Relaxed surfaces of LaInO (P4/nmm)

Miller indices refer to the conventional cell with roughly a = 4.1 Å, c = 8.6 Å. A slab's termination, or an adsorbate's site, needn't be the most stable one. Unless it was free, the lattice is the bulk crystal's, which may come from another functional.

A (102) slab (6 In, 6 La and 6 O atoms), relaxed in RPBE with the first 11 atoms held:
18
Lattice="4.1656 0 0 0 12.0279 0 0 0 23.1513" pbc="T T F"
O 3.124 11.213 6.626
In 1.041 5.421 7.244
La 3.124 8.995 7.281
La 1.041 0.072 7.354
In 3.124 3.117 7.445
O 1.041 9.78 8.01
O 3.124 8.421 9.575
In 1.041 2.894 10.042
La 3.124 6.123 10.255
La 1.041 9.277 10.396
In 3.124 0.478 10.61
O 1.041 6.984 11.102
O 3.124 5.611 12.644
In 1.041 0.244 13.196
La 3.124 3.296 13.297
La 1.041 6.399 13.379
In 3.124 9.967 13.42
O 1.041 4.179 14.03

A (102) slab with O added as an adsorbate (12 In, 12 La and 13 O atoms), relaxed in RPBE with the first 22 atoms held:
37
Lattice="8.3311 0 0 0 12.0279 0 0 0 23.1513" pbc="T T F"
O 3.124 11.213 6.626
O 7.29 11.213 6.626
In 1.041 5.421 7.244
In 5.207 5.421 7.244
La 3.124 8.995 7.281
La 7.29 8.995 7.281
La 1.041 0.072 7.354
La 5.207 0.072 7.354
In 3.124 3.117 7.445
In 7.29 3.117 7.445
O 1.041 9.78 8.01
O 5.207 9.78 8.01
O 3.124 8.421 9.575
O 7.29 8.421 9.575
In 1.041 2.894 10.042
In 5.207 2.894 10.042
La 3.124 6.123 10.255
La 7.29 6.123 10.255
La 1.041 9.277 10.396
La 5.207 9.277 10.396
In 3.124 0.478 10.61
In 7.29 0.478 10.61
O 1.074 7.026 11.103
O 5.175 7.026 11.104
O 3.124 5.333 12.436
O 7.29 5.557 12.6
In 0.904 0.133 13.069
In 5.345 0.133 13.07
La 3.124 3.19 13.325
La 7.29 3.376 13.33
La 1.209 6.388 13.445
La 5.04 6.388 13.445
In 7.29 9.816 13.446
O 1.086 4.107 14.061
O 5.163 4.107 14.061
O 3.124 7.585 14.131
In 3.123 9.845 14.411

A (102) slab with CO added as an adsorbate (1 C, 12 In, 12 La and 13 O atoms), relaxed in RPBE with the first 22 atoms held:
38
Lattice="8.3311 0 0 0 12.0279 0 0 0 23.1513" pbc="T T F"
O 3.124 11.213 6.626
O 7.29 11.213 6.626
In 1.041 5.421 7.244
In 5.207 5.421 7.244
La 3.124 8.995 7.281
La 7.29 8.995 7.281
La 1.041 0.072 7.354
La 5.207 0.072 7.354
In 3.124 3.117 7.445
In 7.29 3.117 7.445
O 1.041 9.78 8.01
O 5.207 9.78 8.01
O 3.124 8.421 9.575
O 7.29 8.421 9.575
In 1.041 2.894 10.042
In 5.207 2.894 10.042
La 3.124 6.123 10.255
La 7.29 6.123 10.255
La 1.041 9.277 10.396
La 5.207 9.277 10.396
In 3.124 0.478 10.61
In 7.29 0.478 10.61
O 1.041 6.983 11.077
O 5.207 6.982 11.1
O 3.135 5.583 12.632
O 7.279 5.583 12.632
In 5.207 0.15 13.188
In 1.041 0.194 13.156
La 3.119 3.275 13.283
La 7.295 3.275 13.283
La 1.041 6.392 13.411
La 5.207 6.366 13.385
In 3.093 9.891 13.4
In 7.321 9.891 13.4
O 1.041 4.119 13.996
O 5.207 4.133 14.012
C 1.041 7.96 15.753
O 1.041 8.483 16.785

A (102) slab (12 In, 12 La and 12 O atoms), relaxed in RPBE with the first 22 atoms held:
36
Lattice="8.3311 0 0 0 12.0279 0 0 0 23.1513" pbc="T T F"
O 3.124 11.213 6.626
O 7.29 11.213 6.626
In 1.041 5.421 7.244
In 5.207 5.421 7.244
La 3.124 8.995 7.281
La 7.29 8.995 7.281
La 1.041 0.072 7.354
La 5.207 0.072 7.354
In 3.124 3.117 7.445
In 7.29 3.117 7.445
O 1.041 9.78 8.01
O 5.207 9.78 8.01
O 3.124 8.421 9.575
O 7.29 8.421 9.575
In 1.041 2.894 10.042
In 5.207 2.894 10.042
La 3.124 6.123 10.255
La 7.29 6.123 10.255
La 1.041 9.277 10.396
La 5.207 9.277 10.396
In 3.124 0.478 10.61
In 7.29 0.478 10.61
O 1.041 6.979 11.096
O 5.207 6.986 11.105
O 3.126 5.597 12.641
O 7.288 5.597 12.641
In 1.041 0.234 13.17
In 5.207 0.163 13.201
La 3.122 3.276 13.281
La 7.292 3.276 13.281
La 1.041 6.381 13.375
La 5.207 6.377 13.381
In 3.061 9.924 13.443
In 7.353 9.924 13.443
O 1.041 4.152 14.015
O 5.207 4.151 14.016

A (102) slab with N added as an adsorbate (12 In, 12 La, 1 N and 12 O atoms), relaxed in RPBE with the first 22 atoms held:
37
Lattice="8.3311 0 0 0 12.0279 0 0 0 23.1513" pbc="T T F"
O 3.124 11.213 6.626
O 7.29 11.213 6.626
In 1.041 5.421 7.244
In 5.207 5.421 7.244
La 3.124 8.995 7.281
La 7.29 8.995 7.281
La 1.041 0.072 7.354
La 5.207 0.072 7.354
In 3.124 3.117 7.445
In 7.29 3.117 7.445
O 1.041 9.78 8.01
O 5.207 9.78 8.01
O 3.124 8.421 9.575
O 7.29 8.421 9.575
In 1.041 2.894 10.042
In 5.207 2.894 10.042
La 3.124 6.123 10.255
La 7.29 6.123 10.255
La 1.041 9.277 10.396
La 5.207 9.277 10.396
In 3.124 0.478 10.61
In 7.29 0.478 10.61
O 1.058 7.02 11.065
O 5.19 7.02 11.065
O 3.124 5.334 12.436
O 7.29 5.57 12.59
In 1.225 0.214 13.161
In 5.023 0.214 13.161
In 7.29 10.198 13.171
La 3.124 3.253 13.442
La 7.29 3.433 13.393
La 1.23 6.458 13.435
La 5.019 6.458 13.435
N 3.124 7.758 13.986
In 3.124 9.857 14.025
O 1.071 4.154 14.121
O 5.177 4.154 14.121

A (102) slab with N added as an adsorbate (12 In, 12 La, 1 N and 12 O atoms), relaxed in RPBE with the first 22 atoms held:
37
Lattice="8.3311 0 0 0 12.0279 0 0 0 23.1513" pbc="T T F"
O 3.124 11.213 6.626
O 7.29 11.213 6.626
In 1.041 5.421 7.244
In 5.207 5.421 7.244
La 3.124 8.995 7.281
La 7.29 8.995 7.281
La 1.041 0.072 7.354
La 5.207 0.072 7.354
In 3.124 3.117 7.445
In 7.29 3.117 7.445
O 1.041 9.78 8.01
O 5.207 9.78 8.01
O 3.124 8.421 9.575
O 7.29 8.421 9.575
In 1.041 2.894 10.042
In 5.207 2.894 10.042
La 3.124 6.123 10.255
La 7.29 6.123 10.255
La 1.041 9.277 10.396
La 5.207 9.277 10.396
In 3.124 0.478 10.61
In 7.29 0.478 10.61
O 1.041 6.905 11.081
O 5.207 7.013 11.14
O 3.127 5.541 12.627
O 7.287 5.541 12.627
N 1.041 9.874 12.785
In 5.207 12.02 13.118
In 1.041 0.088 13.195
La 3.127 3.2 13.229
La 7.287 3.2 13.229
La 1.041 6.323 13.363
La 5.207 6.296 13.401
In 3.137 9.579 13.66
In 7.277 9.579 13.66
O 5.207 4.04 13.981
O 1.041 4.058 13.95
